Relaxed structures: Cu3Au(111) on N-ended Ta2N(11−21) (ε-Fe2N structure)

The metal film is strained to fit the substrate, and the learned potential PET-MAD placed it. DFT then relaxed the substrate's upper half and the film's two nearest planes, with the rest of the film rigid.

The substrate's slab alone (24 N and 48 Ta atoms), relaxed in r2SCAN+rVV10:
72
Lattice="-5.7922 7.0747 0 -8.6411 -7.0747 0 0 0 27.1506" pbc="T T F"
N -6.779 -5.5 5.519
N -8.677 -3.132 5.5
N -5.354 1.575 5.519
N -7.253 3.943 5.5
Ta -8.921 -5.29 5.663
Ta -10.752 -2.985 5.675
Ta -12.839 -0.51 5.657
Ta -5.622 -0.51 5.657
Ta -7.496 1.785 5.663
Ta -9.327 4.09 5.675
Ta -6.596 -3.421 5.948
Ta -8.438 -1.02 5.875
Ta -10.44 1.327 5.938
Ta -3.223 1.327 5.938
Ta -5.172 3.654 5.948
Ta -7.014 6.055 5.875
N -12.303 -2.165 6.831
N -5.086 -2.165 6.831
Ta -6.912 -5.645 7.822
Ta -10.763 -0.922 7.803
Ta -3.546 -0.922 7.803
Ta -5.487 1.429 7.822
Ta -8.816 -3.296 7.851
Ta -7.391 3.779 7.851
N -8.65 -1.154 7.96
N -1.433 -1.154 7.96
Ta -4.582 -3.743 8.212
Ta -6.543 -1.389 8.199
Ta -8.465 0.986 8.215
Ta -1.248 0.986 8.215
Ta -3.157 3.332 8.212
Ta -5.119 5.686 8.199
N -8.388 -4.898 9.187
N -12.249 -0.181 9.187
N -5.033 -0.181 9.187
N -6.963 2.177 9.187
Ta -8.796 -1.3 10.134
Ta -10.774 1.079 10.131
Ta -3.557 1.079 10.131
Ta -7.371 5.775 10.134
Ta -6.922 -3.677 10.175
Ta -5.498 3.397 10.175
N -4.801 -3.883 10.395
N -3.377 3.191 10.395
Ta -11.806 -1.785 10.522
Ta -4.59 -1.785 10.522
Ta -13.756 0.546 10.533
Ta -6.539 0.546 10.533
Ta -9.88 -4.183 10.589
Ta -8.455 2.891 10.589
N -10.259 -0.491 11.439
N -3.042 -0.491 11.439
Ta -8.798 0.682 12.457
Ta -1.582 0.682 12.457
Ta -10.757 2.986 12.517
Ta -3.54 2.986 12.517
Ta -6.88 -1.68 12.587
Ta -5.456 5.395 12.587
Ta -7.863 -4.51 12.67
Ta -9.841 -2.197 12.656
Ta -6.438 2.565 12.67
Ta -8.416 4.878 12.656
N -8.11 -6.639 12.829
Ta -11.785 0.199 12.766
Ta -4.568 0.199 12.766
N -6.685 0.436 12.829
N -12 -1.968 12.854
N -4.783 -1.968 12.854
N -8.212 -2.793 13.6
N -10.312 1.35 13.597
N -3.096 1.35 13.597
N -6.787 4.282 13.6

The strained film alone (16 Au and 48 Cu atoms), relaxed in r2SCAN+rVV10:
64
Lattice="-5.7922 7.0747 0 -8.6411 -7.0747 0 0 0 27.1506" pbc="T T F"
Au -7.225 -0.036 15.785
Au -12.281 1.733 15.785
Au -2.905 3.502 15.785
Au -7.961 5.27 15.785
Cu -9.064 -4.564 15.886
Cu -4.363 -3.53 15.895
Cu -6.747 -2.663 15.887
Cu -9.42 -1.762 15.895
Cu -4.743 -1.027 15.886
Cu -11.803 -0.894 15.887
Cu -0.043 0.007 15.895
Cu -9.8 0.742 15.886
Cu -2.426 0.874 15.887
Cu -5.099 1.776 15.895
Cu -7.482 2.643 15.887
Cu -5.479 4.279 15.886
Cu -7.984 -5.69 17.93
Cu -5.854 -3.946 17.93
Au -8.369 -3.047 17.912
Cu -10.91 -2.177 17.93
Cu -3.664 -2.153 17.93
Cu -6.229 -1.253 17.939
Cu -8.72 -0.384 17.93
Cu -1.533 -0.408 17.93
Cu -11.285 0.516 17.939
Au -4.048 0.491 17.912
Cu -6.59 1.36 17.93
Au -9.105 2.259 17.912
Cu -1.908 2.284 17.939
Cu -4.399 3.153 17.93
Cu -6.965 4.053 17.939
Au -4.784 5.797 17.912
Cu -7.369 -4.27 20.014
Cu -9.897 -3.386 20.014
Au -5.208 -2.501 20.014
Cu -7.737 -1.617 20.014
Au -10.265 -0.733 20.014
Cu -3.048 -0.733 20.014
Cu -12.793 0.152 20.014
Cu -5.576 0.152 20.014
Cu -8.104 1.036 20.014
Au -0.888 1.036 20.014
Cu -10.633 1.92 20.014
Cu -3.416 1.92 20.014
Au -5.944 2.805 20.014
Cu -8.472 3.689 20.014
Cu -3.784 4.573 20.014
Cu -6.312 5.458 20.014
Cu -8.931 -4.565 22.159
Cu -6.771 -2.796 22.159
Cu -9.299 -1.912 22.159
Cu -11.828 -1.027 22.159
Cu -4.611 -1.027 22.159
Au -7.139 -0.143 22.159
Cu -9.667 0.741 22.159
Cu -2.451 0.741 22.159
Au -12.195 1.626 22.159
Cu -4.979 1.626 22.159
Cu -7.507 2.51 22.159
Cu -10.035 3.394 22.159
Au -2.819 3.394 22.159
Cu -5.347 4.279 22.159
Au -7.875 5.163 22.159
Cu -5.715 6.932 22.159
